Relaxed structures: amorphous SiO2/HfO2 with an oxide layer of 75% Mg and 25% Sm

Each slab has the added oxide between SiO2 below and HfO2 above. Learned potentials melted, quenched and relaxed it. DFT then relaxed only its middle, for up to 12 steps.

A slab (Hf24Mg6O105Si24Sm2), relaxed in r2SCAN:
161
Lattice="10.5 0 0 0 10.5 0 0 0 29" pbc="T T F"
O 0.076 7.246 5.471
O 2.615 6.814 5.647
O 7.717 6.801 6
O 5.443 2.107 6.137
O 3.907 4.44 6.051
O 1.752 9.341 6.112
O 6.523 4.466 6.188
Si 1.427 7.761 6.222
O 3.986 0.092 6.297
O 5.176 6.732 6.289
Si 9.23 7.217 6.4
Si 3.738 6.014 6.479
O 6.92 10.473 6.483
Si 5.208 3.607 6.614
O 9.103 8.836 6.586
Si 5.449 0.635 6.817
Si 6.545 5.991 6.756
Si 2.524 10.424 7.044
O 1.488 1.186 7.27
Si 8.323 10.082 7.253
O 9.539 5.99 7.444
O 9.348 0.839 7.455
O 10.342 3.313 7.484
O 1.266 7.563 7.839
Si 0.108 1.765 7.965
O 3.376 6.123 8.064
O 5.057 3.62 8.231
Si 10.142 4.735 8.265
O 5.37 0.556 8.436
O 6.45 5.825 8.407
O 2.964 9.984 8.563
O 7.96 9.428 8.68
Si 2.001 6.512 8.835
O 1.083 5.178 8.875
Si 5.653 4.68 9.294
Si 4.172 0.146 9.442
O 0.407 1.717 9.532
O 9.276 4.595 9.659
O 6.693 3.635 10.042
Si 8.666 9.289 10.14
O 1.989 7.266 10.242
O 9.847 8.125 10.159
O 3.51 1.408 10.273
O 4.644 5.228 10.368
O 4.659 9.561 10.538
O 9.396 0.129 10.747
Si 0.431 0.663 10.745
O 1.295 9.776 10.695
Si 0.828 8.233 10.819
Si 8.993 4.487 11.248
O 7.587 8.868 11.243
Si 6.864 2.803 11.411
O 8.495 2.982 11.627
O 6.241 1.388 11.681
Si 2.987 1.573 11.803
O 1.306 1.488 11.861
O 7.849 5.585 11.854
Mg 4.153 4.758 12.117
Si 4.379 9.455 12.121
O 10.226 4.88 12.255
O 0.79 7.709 12.383
O 3.46 8.17 12.387
O 3.178 2.989 12.54
O 6.174 3.73 12.625
O 3.643 0.329 12.655
Si 7.408 9.178 12.815
O 2.526 5.636 12.879
Si 2.29 7.22 12.993
O 5.779 9.446 12.993
Si 6.731 5.2 13.097
Mg 9.318 6.503 13.191
O 8.105 0.062 13.334
O 5.325 5.939 13.339
Sm 1.122 3.624 13.535
Mg 6.129 0.971 13.592
O 7.928 7.94 13.668
O 10.199 1.972 14.032
Si 8.936 1.078 14.449
O 7.697 5.359 14.375
O 2.268 7.543 14.562
O 7.657 2.092 14.701
O 9.775 6.819 15.107
Sm 4.143 6.019 15.449
O 5.584 0.609 15.516
Hf 7.687 7.024 15.625
O 9.215 0.081 15.675
O 1.889 4.924 15.738
O 5.736 7.777 15.691
O 5.511 4.007 15.901
Hf 1.005 6.988 16.045
Hf 6.432 2.346 16.262
Hf 5.767 9.477 16.884
O 7.794 8.509 17.015
O 2.929 7.464 17.052
O 0.337 8.443 17.284
O 7.54 5.902 17.362
O 7.252 0.418 17.533
O 0.615 0.404 17.595
O 0.354 5.878 17.638
Hf 9.297 9.925 17.561
O 3.988 10.279 17.63
O 3.946 5.259 17.693
O 7.751 3.152 17.788
Hf 1.961 4.46 17.826
Mg 2.124 9.473 17.87
Mg 5.79 4.534 17.951
Mg 9.123 4.618 17.977
O 0.163 3.413 18.219
O 5.435 2.509 18.255
O 2.56 2.639 18.436
O 5.56 8.124 18.539
Hf 3.772 6.961 18.924
Hf 3.983 1.247 19.006
Hf 0.678 1.691 19.036
Hf 7.381 7.14 19.027
Hf 7.281 1.655 19.105
Hf 0.285 7.257 19.167
O 9.094 8.423 19.209
O 9.19 0.789 19.345
O 2.118 8.144 19.358
O 2.142 5.571 19.53
O 2.209 0.4 19.629
O 5.807 5.745 19.553
O 9.099 5.804 19.576
O 5.745 0.431 19.666
O 0.438 1.656 21.213
O 3.928 1.656 21.212
O 7.434 1.652 21.21
O 0.441 6.904 21.194
O 3.924 6.904 21.195
O 7.434 6.898 21.192
O 0.436 4.374 21.405
O 3.936 4.375 21.406
O 7.435 4.369 21.396
O 0.439 9.628 21.396
O 3.934 9.629 21.396
O 7.436 9.624 21.389
Hf 2.186 0.247 21.693
Hf 5.686 0.242 21.688
Hf 9.187 0.241 21.689
Hf 2.185 5.492 21.684
Hf 5.686 5.486 21.68
Hf 9.186 5.485 21.679
Hf 0.436 2.904 22.8
Hf 3.936 2.905 22.799
Hf 7.436 2.902 22.796
Hf 0.438 8.152 22.78
Hf 3.934 8.153 22.781
Hf 7.436 8.15 22.775
O 5.684 6.857 23.146
O 9.187 6.854 23.147
O 2.185 1.609 23.175
O 5.686 1.606 23.166
O 9.185 1.604 23.168
O 9.182 4.05 23.217
O 2.186 4.054 23.219
O 5.689 4.051 23.218
O 2.184 6.859 23.159
O 2.186 9.302 23.212
O 5.688 9.297 23.207
O 9.184 9.295 23.205

A slab (Hf24Mg6O105Si24Sm2), relaxed in r2SCAN:
161
Lattice="10.5 0 0 0 10.5 0 0 0 28" pbc="T T F"
O 3.287 2.171 5.123
O 3.533 9.895 5.067
O 1.272 0.677 5.156
O 3.229 7.18 5.416
O 9.991 2.781 5.51
O 2.45 4.68 5.634
Si 2.821 0.724 5.67
O 5.011 3.895 5.811
O 9.232 0.253 5.859
Si 0.002 1.269 5.917
O 7.404 2.807 5.966
Si 3.462 3.5 6.03
Si 3.416 8.642 6.097
Si 2.376 6.126 6.328
Si 8.826 3.444 6.438
O 8.62 5.064 6.537
O 0.836 6.633 6.49
Si 6.089 3.212 6.814
O 1.993 8.897 6.893
O 4.726 8.61 7.031
O 7.237 9.408 6.985
O 6.768 6.92 7.23
Si 8.752 9.887 7.159
O 3.221 0.674 7.276
O 9.786 8.64 7.331
Si 0.744 7.982 7.42
O 0.48 1.343 7.476
O 5.498 1.942 7.636
O 3.233 3.182 7.629
Si 6.188 8.374 7.648
Si 7.53 5.58 7.652
O 3.021 6.167 7.843
O 6.457 4.384 7.865
O 9.069 2.975 7.98
Si 3.953 1.817 8.178
O 8.807 0.345 8.478
Si 9.789 1.639 8.537
O 1.155 7.523 8.967
O 8.164 5.96 9.096
O 6.031 8.699 9.199
Si 2.484 6.614 9.291
O 3.807 1.531 9.722
O 3.597 7.633 9.994
O 10.231 1.789 10.089
O 2.322 5.402 10.304
Si 5.156 8.082 10.4
Si 7.844 6.587 10.546
O 8.715 7.927 10.704
O 6.183 6.88 10.865
Si 3.376 1.666 11.309
O 8.632 0.1 11.366
O 2.54 3.06 11.505
Mg 2.671 9.004 11.458
O 4.829 9.149 11.5
Si 9.527 1.516 11.562
O 7.947 5.423 11.639
O 2.415 0.429 11.684
Si 2.863 4.652 11.675
O 8.455 2.749 11.773
Si 9.238 9.06 11.824
O 4.442 4.719 11.951
O 0.325 9.09 11.987
O 4.752 1.649 12.169
Si 8.263 4.133 12.638
Sm 6.402 10.474 12.591
Mg 5.864 5.815 12.652
O 10.402 1.286 12.885
O 2.039 5.41 12.862
O 8.177 8.8 13.044
O 2.809 8.844 13.35
Mg 4.861 3.183 13.389
O 6.799 4.128 13.431
O 9.55 4.581 13.438
Hf 1.534 10.476 13.646
O 7.239 1.226 14.154
O 5.124 6.771 14.163
Si 2.199 5.119 14.466
O 2.363 1.443 14.634
O 3.42 4.036 14.571
O 5.458 9.6 14.621
Mg 9.192 1.067 14.73
O 10.381 9.897 14.752
Hf 3.918 8.247 14.922
O 0.858 4.578 15.147
O 5.265 2.416 15.219
O 8.98 2.947 15.155
Si 9.709 4.438 15.182
Mg 7.073 3.254 15.258
Sm 8.501 8.171 15.256
O 8.749 5.832 15.416
O 2.671 6.422 15.37
Mg 4.959 5.504 15.704
O 2.143 9.402 15.703
Hf 6.17 0.626 15.8
O 8.114 10.321 16.148
Hf 3.254 2.398 16.157
Si 0.621 9.544 16.242
O 10.339 8.134 16.625
O 6.489 4.477 16.711
O 4.309 0.706 16.827
O 4.601 7.404 16.842
O 9.659 4.314 16.998
O 3.88 4.425 17.042
O 7.367 7.473 17.056
O 0.059 0.237 17.167
O 1.74 2.731 17.446
Hf 8.049 5.638 17.458
O 6.821 1.488 17.608
Hf 2.814 6.36 17.596
Hf 8.718 0.362 18.116
O 1.965 8.016 18.175
Hf 0.34 3.642 18.434
O 1.201 5.54 18.353
Hf 5.261 4.268 18.527
Hf 5.837 7.819 18.549
O 6.802 9.639 18.496
Hf 5.245 0.53 18.657
Hf 0.132 7.558 18.664
O 6.585 5.823 18.871
O 9.408 2.199 18.965
O 4.476 2.428 19.031
O 9.298 6.01 19.024
O 4.094 5.897 19.083
O 4.37 9.248 19.058
O 9.432 9.205 19.071
O 0.195 0.569 20.716
O 5.444 0.579 20.702
O 0.197 4.071 20.719
O 5.444 4.076 20.702
O 0.197 7.573 20.719
O 5.446 7.578 20.698
O 2.917 0.573 20.897
O 8.169 0.582 20.909
O 2.919 4.076 20.9
O 8.171 4.079 20.907
O 2.916 7.576 20.896
O 8.173 7.581 20.908
Hf 4.036 2.326 21.183
Hf 9.287 2.329 21.203
Hf 4.035 5.828 21.183
Hf 9.288 5.829 21.203
Hf 4.035 9.326 21.181
Hf 9.287 9.332 21.201
Hf 1.455 0.572 22.296
Hf 6.696 0.581 22.291
Hf 1.456 4.073 22.298
Hf 6.697 4.08 22.29
Hf 1.455 7.574 22.298
Hf 6.697 7.581 22.287
O 0.164 2.323 22.671
O 2.606 2.322 22.715
O 5.406 2.333 22.659
O 7.847 2.332 22.725
O 0.16 5.821 22.676
O 2.603 5.827 22.715
O 5.404 5.833 22.657
O 7.844 5.831 22.72
O 0.16 9.329 22.675
O 2.604 9.321 22.715
O 5.404 9.33 22.655
O 7.844 9.332 22.721

A slab (Hf24Mg6O105Si24Sm2), relaxed in r2SCAN:
161
Lattice="10.5 0 0 0 10.5 0 0 0 28" pbc="T T F"
O 6.418 1.572 5.14
O 4.098 6.416 5.141
O 6.151 4.342 5.166
O 1.29 6.825 5.185
O 8.534 3.008 5.313
O 9.166 7.465 5.285
O 7.341 9.453 5.447
O 0.769 2.7 5.712
Si 6.956 3.012 5.709
O 6.619 6.899 5.717
O 4.811 10.078 5.705
O 10.021 4.987 5.775
Si 5.498 5.743 5.773
Si 6.309 0.128 5.899
Si 10.364 6.546 5.915
Si 2.75 7.057 5.88
Si 7.791 7.989 6
Si 9.867 3.431 6.12
O 2.774 8.665 6.111
O 2.642 0.963 6.17
Si 3.431 10.082 6.534
Si 2.055 2.389 6.668
O 3.116 3.634 6.689
O 6.863 2.955 7.343
O 5.06 5.32 7.28
O 2.64 6.227 7.274
O 6.517 0.387 7.484
O 10.346 6.828 7.527
Si 3.524 4.917 7.633
O 8.091 8.083 7.608
O 9.66 3.035 7.695
O 3.594 10.123 8.14
O 1.585 2.335 8.226
Si 6.589 1.735 8.37
Si 9.029 7.041 8.447
O 8.13 5.674 8.621
Si 0.223 2.817 8.954
O 5.142 2.251 9.084
O 3.449 4.49 9.165
O 7.518 1.443 9.688
O 0.455 4.153 9.749
Si 3.521 9.902 9.728
Si 4.668 3.58 9.922
O 5.902 4.624 9.868
Si 7.448 5.027 9.942
O 9.321 7.643 9.913
O 0.041 1.478 9.95
O 2.75 8.502 10.029
O 2.578 0.563 10.377
O 8.279 3.735 10.386
O 4.988 9.779 10.458
Mg 2.015 4.643 10.67
Si 1.02 0.574 10.89
Si 7.814 2.336 11.034
O 0.554 9.484 10.974
O 7.59 6.086 11.147
O 3.824 3.466 11.257
Si 8.452 7.439 11.265
Si 1.714 8.349 11.272
O 1.631 6.716 11.51
O 7.272 8.58 11.495
Si 5.6 8.846 11.658
O 4.793 7.46 11.819
O 6.444 2.503 11.943
O 8.954 1.992 12.106
O 1.032 1.111 12.438
O 1.397 4.058 12.477
O 9.347 7.375 12.6
O 2.291 8.791 12.758
Mg 0.358 5.936 12.894
Mg 3.298 3.604 13.049
O 5.665 9.505 13.128
Hf 10.433 2.744 13.163
Hf 3.396 7.042 13.236
Si 6.259 2.443 13.561
O 4.519 5.27 13.661
O 4.654 2.258 13.912
O 9.927 4.556 14.014
Sm 7.564 8.331 13.997
O 7.169 1.308 14.174
O 1.884 6.174 14.32
O 6.64 3.821 14.35
O 7.087 6.239 14.548
Sm 1.101 10.264 14.466
Si 5.824 5.218 14.646
O 2.331 2.842 14.691
O 10.243 1.711 14.928
O 3.928 7.882 14.918
O 9.302 9.489 14.918
Mg 4.802 9.663 14.877
O 3.276 0.377 15.117
Mg 1.317 4.471 15.145
Si 3.601 1.958 15.197
Mg 8.753 5.186 15.422
Hf 8.111 0.452 15.669
O 1.163 8.39 15.7
O 6.592 9.668 15.672
O 5.311 5.343 16.178
Hf 2.563 7.07 16.323
O 4.171 2.432 16.61
O 10.359 4.211 16.582
O 2.425 5.096 16.718
O 8.937 6.821 16.694
O 8.388 2.199 16.82
O 0.504 0.08 16.922
Hf 10.175 8.552 17.04
Hf 10.468 1.94 17.19
O 8.548 9.842 17.404
O 0.943 6.986 17.788
O 3.904 7.337 17.768
Hf 0.918 4.961 18.044
Hf 5.26 5.966 18.017
O 1.511 2.901 18.173
O 7.087 4.705 18.331
Hf 3.502 2.712 18.49
Hf 8.351 6.305 18.588
O 6.633 7.537 18.567
Hf 7.757 2.597 18.702
O 6.826 0.911 18.811
Hf 7.393 9.495 18.887
O 9.547 1.631 18.985
O 4.33 4.503 19.038
O 9.659 4.788 19.108
O 9.257 8.152 19.072
O 4.203 1.139 19.177
O 2.989 2.865 20.736
O 8.239 2.865 20.739
O 2.989 6.367 20.736
O 8.239 6.366 20.738
O 2.99 9.865 20.736
O 8.239 9.864 20.738
O 0.267 2.862 20.939
O 5.518 2.864 20.934
O 0.267 6.362 20.937
O 5.518 6.364 20.933
O 0.268 9.863 20.936
O 5.517 9.865 20.933
Hf 4.407 1.116 21.22
Hf 9.656 1.111 21.223
Hf 4.406 4.615 21.219
Hf 9.655 4.612 21.224
Hf 4.405 8.114 21.219
Hf 9.655 8.112 21.224
Hf 1.742 2.862 22.323
Hf 6.992 2.863 22.324
Hf 1.743 6.361 22.323
Hf 6.992 6.364 22.324
Hf 1.744 9.861 22.322
Hf 6.991 9.864 22.323
O 0.598 1.111 22.749
O 3.04 1.114 22.693
O 5.847 1.115 22.745
O 8.288 1.113 22.696
O 3.038 4.614 22.692
O 5.847 4.615 22.747
O 8.288 4.615 22.697
O 0.599 8.112 22.748
O 3.039 8.115 22.695
O 5.847 8.115 22.745
O 8.288 8.114 22.698
O 0.597 4.612 22.751

A slab (Hf24Mg6O105Si24Sm2), relaxed in r2SCAN:
161
Lattice="10.5 0 0 0 10.5 0 0 0 28" pbc="T T F"
O 5.259 4.156 5.145
O 2.559 4.74 5.075
O 4.433 6.752 5.089
O 10.474 4.151 5.412
Si 4.066 5.213 5.523
O 2.59 8.597 5.521
O 5.955 1.586 5.629
O 5.133 9.379 5.585
O 7.864 3.404 5.822
O 10.284 9.016 5.8
Si 4.122 8.143 5.928
Si 6.244 3.152 6.009
Si 1.242 4.993 6.027
O 0.971 6.608 6.058
O 7.634 10.082 6.086
Si 6.064 0.06 6.243
Si 1.165 8.214 6.229
Si 9.262 3.897 6.487
Si 8.955 9.348 6.725
O 3.843 5.244 7.122
O 9.126 5.378 7.129
O 8.441 7.936 7.299
O 4.256 7.725 7.526
O 5.896 3.523 7.555
O 1.379 4.453 7.578
O 5.434 0.229 7.743
O 9.848 2.943 7.701
O 1.408 8.662 7.762
O 6.817 6.023 7.902
O 9.446 10.3 7.939
Si 8.358 6.497 7.979
Si 3.867 6.323 8.316
Si 6.134 4.733 8.616
Si 0.545 3.571 8.676
O 2.572 6.665 9.165
Si 1.66 7.987 9.198
Si 5.684 0.388 9.334
O 4.837 5.497 9.309
O 1.383 2.422 9.409
Si 8.852 0.018 9.457
O 8.668 6.421 9.56
O 7.203 10.237 9.643
O 0.079 4.604 9.839
O 5.435 1.814 9.912
O 6.997 4.252 9.883
O 0.345 7.379 9.856
O 9.066 1.538 9.996
O 4.587 9.857 10.012
Si 10.03 6.044 10.316
O 2.139 8.987 10.364
O 9.44 9.489 10.534
Si 1.659 2.236 11.014
Si 3.299 9.944 10.963
O 2.571 0.886 11.096
Mg 4.496 2.55 11.372
Si 7.028 4.353 11.532
Si 9.135 1.982 11.581
O 2.556 3.424 11.622
O 0.249 2.285 11.822
Mg 0.008 8.392 11.825
Mg 7.847 9.527 11.76
O 8.274 3.306 11.883
O 10.306 6.125 11.896
O 5.576 3.955 12.117
O 7.515 5.749 12.153
O 3.815 9.388 12.423
O 8.664 0.794 12.54
Mg 1.31 4.825 12.49
O 4.653 1.411 12.915
O 6.417 9.795 12.954
O 8.928 8.445 13.093
O 1.404 8.258 13.213
Si 4.973 10.398 13.198
O 2.853 5.538 13.611
Mg 3.225 7.646 13.689
Mg 4.527 4.195 13.779
Sm 8.773 6.318 13.83
O 0.287 4.808 14.255
Sm 8.681 10.289 14.546
Si 0.999 8.806 14.691
O 4.599 10.012 14.745
O 0.357 10.243 14.747
O 5.953 5.018 14.772
Hf 1.87 4.948 15.334
O 4.259 7.097 15.269
O 10.428 7.679 15.341
O 3.367 3.534 15.513
Si 5.666 6.347 15.537
O 7.009 7.297 15.55
O 2.367 8.611 15.58
Si 5.489 10.121 16.045
O 7.054 10.259 16.092
O 4.831 0.8 16.994
O 9.261 0.881 16.977
O 1.063 3.942 16.959
O 1.848 6.298 16.974
O 5.234 8.841 17.06
Hf 3.719 2.526 17.228
O 8.773 6.216 17.246
O 5.385 6.275 17.222
Hf 3.313 7.827 17.201
Hf 10.439 7.473 17.33
O 1.856 1.431 17.401
Hf 7.175 7.566 17.626
Hf 10.402 2.389 17.657
O 8.653 3.402 17.67
O 5.445 3.455 17.716
O 8.939 8.722 17.697
O 1.261 8.799 17.956
Hf 8.524 0.009 18.603
O 3.255 3.828 18.744
Hf 1.654 4.984 18.735
Hf 8.876 4.911 18.788
Hf 5.051 4.997 18.775
O 3.526 9.174 18.755
Hf 5.261 10.298 18.837
Hf 1.91 10.499 18.788
O 6.876 9.028 18.996
O 3.42 6.371 19.102
O 10.437 0.894 19.235
O 6.925 1.079 19.224
O 7.002 6.063 19.18
O 0.035 6.351 19.151
O 3.624 1.147 19.284
O 0.102 3.737 19.269
O 1.735 5.149 20.89
O 5.237 5.149 20.891
O 8.738 5.149 20.889
O 1.737 10.398 20.892
O 5.235 10.399 20.892
O 8.739 10.398 20.892
O 1.737 2.424 21.084
O 5.237 2.424 21.086
O 8.734 2.424 21.084
O 1.736 7.675 21.082
O 5.237 7.675 21.085
O 8.736 7.675 21.084
Hf 3.486 1.309 21.375
Hf 6.985 1.31 21.375
Hf 10.485 1.309 21.374
Hf 3.486 6.56 21.373
Hf 6.986 6.56 21.373
Hf 10.485 6.559 21.373
Hf 1.737 3.895 22.473
Hf 5.237 3.896 22.474
Hf 8.736 3.896 22.474
Hf 1.736 9.145 22.474
Hf 5.237 9.146 22.476
Hf 8.737 9.145 22.476
O 3.485 5.189 22.847
O 6.988 5.189 22.847
O 10.485 5.19 22.847
O 6.986 10.438 22.849
O 10.487 10.44 22.849
O 3.486 2.748 22.9
O 6.986 2.747 22.902
O 10.485 2.748 22.897
O 3.485 7.997 22.899
O 6.987 7.997 22.901
O 10.487 7.997 22.898
O 3.486 10.439 22.85

A slab (Hf24Mg6O105Si24Sm2), relaxed in r2SCAN:
161
Lattice="10.5 0 0 0 10.5 0 0 0 28" pbc="T T F"
O 8.712 0.802 5.2
O 0.924 1.578 5.315
O 3.571 0.845 5.367
O 9.361 3.34 5.442
O 3.072 6.178 5.356
O 2.744 3.464 5.456
O 8.337 8.736 5.641
O 6.132 10.405 5.598
Si 9.87 1.815 5.779
O 0.664 5.128 5.763
O 4.128 8.732 5.826
Si 2.43 1.911 5.884
O 8.807 6.131 5.851
Si 7.721 10.218 5.943
Si 2.249 4.91 6.004
Si 4.583 10.281 6.125
Si 9.651 4.77 6.186
Si 3.612 7.319 6.412
Si 8.448 7.494 6.682
O 4.711 6.505 7.29
O 9.931 1.533 7.383
O 7.008 7.413 7.376
O 2.352 7.602 7.422
O 2.51 1.845 7.511
O 2.392 4.998 7.629
O 7.852 10.403 7.556
O 4.439 0.126 7.728
O 9.295 4.494 7.758
O 9.434 7.773 7.96
O 7.606 2.42 8.052
O 6.715 4.896 8.14
Si 8.604 1.15 8.237
Si 6.062 6.389 8.15
Si 3.667 1.329 8.53
Si 7.96 3.932 8.511
Si 2.115 6.365 8.461
O 4.771 2.489 8.906
O 0.615 6.326 9.01
Si 10.408 7.75 9.209
O 1.117 8.894 9.378
O 5.858 7.014 9.614
O 8.971 0.748 9.726
O 3.898 8.727 9.687
O 2.736 0.568 9.756
O 2.937 6.305 9.828
O 8.432 4.057 10.043
Si 2.503 9.417 10.084
Si 5.328 8.325 10.391
O 6.248 9.674 10.446
Si 4.937 3.116 10.492
O 9.503 7.69 10.522
O 4.376 4.596 10.815
O 6.417 3.01 11.088
Si 2.936 5.338 11.133
Si 9.463 0.798 11.253
Mg 1.914 1.876 11.442
O 3.967 2.157 11.42
O 1.88 4.131 11.423
O 0.01 1.971 11.52
Si 7.651 4.087 11.47
O 2.376 9.165 11.686
O 10.206 9.919 11.673
O 7.075 5.504 11.85
Si 9.666 8.42 11.95
O 5.351 8.03 12.002
O 8.113 0.753 12.229
O 2.746 6.46 12.348
Hf 6.57 9.835 12.404
O 8.183 8.432 12.596
O 8.635 3.614 12.66
O 0.431 7.699 12.729
Si 2.072 7.93 12.745
O 4.881 0.419 13.11
Si 4.081 1.822 13.054
Sm 0.445 4.156 13.269
O 2.516 1.668 13.429
Sm 6.631 6.72 13.531
Mg 8.749 1.962 13.623
O 4.879 2.923 13.88
O 2.645 8.4 14.166
O 10.489 2.253 14.319
O 6.033 9.07 14.259
O 9.668 5.762 14.416
Mg 4.072 9.726 14.595
O 6.81 4.828 15.098
O 7.97 7.736 15.138
O 7.609 1.916 15.154
O 1.888 3.913 15.221
Si 9.384 7.017 15.414
Hf 6.012 3.122 15.487
Hf 1.464 1.852 15.621
Mg 8.662 4.558 15.738
O 0.053 8.096 15.696
O 3.004 0.458 16.053
Mg 2.459 7.966 16.103
Hf 6.621 9.107 16.188
O 4.443 8.716 16.385
O 0.092 0.646 16.596
O 3.41 6.337 16.672
O 9.592 3.239 16.768
O 4.491 3.527 16.788
O 9.053 6.189 16.786
O 8.338 9.975 16.836
O 5.822 0.322 16.927
Hf 2.647 4.479 17.017
Hf 8.47 1.519 17.063
Hf 10.306 9.302 17.314
O 1.678 2.691 17.53
O 6.904 2.803 17.462
O 6.554 7.725 17.629
Hf 4.08 10.421 17.733
O 1.546 8.501 17.819
Hf 4.738 6.877 18.102
O 1.158 5.196 18.174
O 6.313 5.392 18.447
Hf 0.03 3.46 18.516
Hf 8.009 6.544 18.472
Hf 5.415 3.448 18.618
O 9.357 8.201 18.793
O 4.328 1.644 18.866
O 9.347 1.738 18.882
O 3.915 4.992 18.881
O 4.12 8.604 18.918
O 9.168 4.976 19.015
Mg 1.063 6.965 19.025
O 2.456 3.309 20.553
O 7.71 3.327 20.553
O 2.461 6.798 20.559
O 7.713 6.827 20.551
O 2.455 10.322 20.562
O 7.707 10.316 20.561
O 4.985 3.318 20.741
O 4.986 6.814 20.742
O 10.233 3.32 20.755
O 10.24 6.821 20.752
O 4.98 10.319 20.757
O 10.234 10.318 20.767
Hf 3.864 1.57 21.043
Hf 9.121 1.57 21.045
Hf 3.865 5.065 21.037
Hf 9.12 5.073 21.038
Hf 3.872 8.564 21.041
Hf 9.12 8.568 21.05
Hf 1.204 3.316 22.142
Hf 6.449 3.322 22.133
Hf 1.204 6.812 22.144
Hf 6.454 6.818 22.133
Hf 6.452 10.32 22.141
Hf 1.205 10.316 22.151
O 2.495 1.569 22.519
O 7.74 1.576 22.507
O 2.494 5.056 22.513
O 7.741 5.077 22.504
O 2.496 8.56 22.507
O 7.744 8.569 22.517
O 0.054 1.571 22.576
O 5.302 1.575 22.566
O 0.051 5.071 22.571
O 5.299 5.069 22.562
O 0.056 8.562 22.581
O 5.305 8.566 22.565

A slab (Hf24Mg6O105Si24Sm2), relaxed in r2SCAN:
161
Lattice="10.5 0 0 0 10.5 0 0 0 29" pbc="T T F"
O 4.519 5.859 5.485
O 6.736 7.377 5.624
O 4.384 8.617 5.586
O 4.951 3.143 5.819
O 5.227 0.574 6.021
O 8.844 5.83 5.962
Si 5.155 7.275 6.008
O 8.979 3.137 6.161
O 2.621 10.382 6.273
O 0.638 4.596 6.418
Si 4.517 4.554 6.476
Si 4.161 9.939 6.493
Si 8.043 7.101 6.558
O 9.036 8.365 6.62
O 8.569 0.456 6.667
O 1.422 2.11 6.728
Si 9.541 4.578 6.677
Si 5.426 1.963 6.836
Si 8.461 1.982 7.183
O 3.075 4.313 7.169
Si 1.598 0.597 7.309
Si 1.624 3.633 7.283
O 6.899 2.22 7.402
Si 9.264 9.726 7.457
O 0.322 10.137 7.502
O 5.689 4.797 7.582
O 5.017 7.252 7.634
O 7.51 6.721 8.056
O 4.37 9.854 8.132
O 4.508 1.939 8.19
O 9.303 4.631 8.311
Si 6.006 6.187 8.355
O 9.339 2.092 8.564
O 2.257 0.732 8.787
O 1.1 3.578 8.836
O 8.564 9.489 8.924
Si 3.866 0.668 8.974
Si 10.008 3.449 9.196
O 5.605 6.113 9.922
O 4.554 0.756 10.42
Si 9.122 9.273 10.418
O 0.205 9.664 10.504
O 9.652 3.332 10.748
O 8.969 7.723 10.876
Mg 8.573 1.747 11.201
O 3.44 6.968 11.333
O 8.272 10.264 11.34
Si 4.817 5.993 11.357
O 2.426 0.315 11.553
O 4.289 4.587 11.825
O 0.559 6.292 11.843
Si 1.128 9.958 11.806
Si 3.928 0.788 11.92
Si 9.582 6.981 12.168
Si 2.078 7.007 12.256
O 6.929 1.662 12.377
O 1.614 8.552 12.417
O 8.655 5.651 12.534
O 6.035 6.406 12.463
O 0.19 0.414 12.735
O 4.794 10.079 12.681
Mg 6.849 10.223 12.653
O 3.946 2.048 12.838
Mg 10.171 4.342 13.071
O 9.147 2.494 13.237
O 1.144 2.99 13.214
Si 7.17 5.646 13.346
O 6.902 4.043 13.499
O 9.512 7.9 13.472
Si 0.174 1.77 13.597
Si 7.445 2.527 13.597
O 2.341 6.26 13.636
Sm 3.253 3.96 13.651
Si 4.812 9.73 14.318
O 3.994 8.417 14.592
O 6.418 9.711 14.558
O 7.407 6.232 14.817
O 0.074 1.348 15.139
O 7.417 1.927 15.085
O 4.154 0.446 15.157
O 9.962 4.231 15.157
O 1.05 8.95 15.317
Hf 9.859 7.939 15.462
Hf 2.536 7.467 15.553
O 3.735 3.039 15.78
O 3.683 5.775 15.754
O 0.755 6.469 15.87
Hf 9.158 2.56 16.058
Si 3.877 1.513 16.325
O 9.122 9.513 16.351
Mg 0.69 0.024 16.499
Hf 7.137 5.767 16.81
Sm 7.082 10.277 16.777
O 2.455 1.226 17.033
Hf 0.069 4.986 17.08
O 6.151 7.513 17.142
O 8.473 4.13 17.223
O 5.815 4.363 17.197
Hf 3.829 4.591 17.206
O 9.089 6.752 17.175
O 5.129 1.416 17.373
O 0.19 2.899 17.445
O 2.519 8.15 17.45
O 8.445 1.514 17.68
O 1.942 4.945 17.994
O 0.827 0.03 18.535
O 5.826 9.735 18.696
O 4.399 5.643 18.937
Hf 1.85 1.719 18.998
Hf 8.995 3.013 19.001
O 7.135 5.864 18.961
Hf 5.649 7.559 19.042
O 9.833 5.028 19.1
Hf 2.004 9.004 19.104
Hf 9.002 6.843 19.294
O 3.264 0.142 19.448
Hf 5.049 0.922 19.356
Mg 5.877 4.377 19.375
O 3.743 2.689 19.554
Mg 2.576 5.986 19.588
O 0.336 7.873 19.677
O 7.104 2.88 19.774
O 3.683 7.959 19.807
O 7.462 8.123 19.812
O 0.273 2.582 19.88
O 2.012 1.419 21.418
O 5.504 1.417 21.419
O 8.999 1.416 21.42
O 2.008 6.675 21.393
O 5.502 6.67 21.397
O 9 6.671 21.394
O 2.008 3.945 21.603
O 5.504 3.943 21.613
O 9.005 3.942 21.608
O 2.011 9.202 21.591
O 5.513 9.2 21.594
O 9.008 9.2 21.592
Hf 0.257 2.83 21.901
Hf 3.756 2.827 21.905
Hf 7.253 2.829 21.906
Hf 0.259 8.085 21.871
Hf 3.76 8.082 21.873
Hf 7.259 8.082 21.875
Hf 2.012 0.161 22.995
Hf 5.511 0.161 22.998
Hf 9.009 0.16 22.997
Hf 2.008 5.423 22.982
Hf 5.504 5.423 22.989
Hf 9.006 5.423 22.984
O 0.255 6.715 23.343
O 0.258 1.456 23.37
O 3.758 1.455 23.38
O 7.253 1.457 23.381
O 0.258 4.275 23.418
O 3.753 4.273 23.425
O 7.256 4.276 23.424
O 3.754 6.715 23.35
O 7.253 6.715 23.352
O 0.26 9.513 23.409
O 3.762 9.511 23.409
O 7.263 9.512 23.415
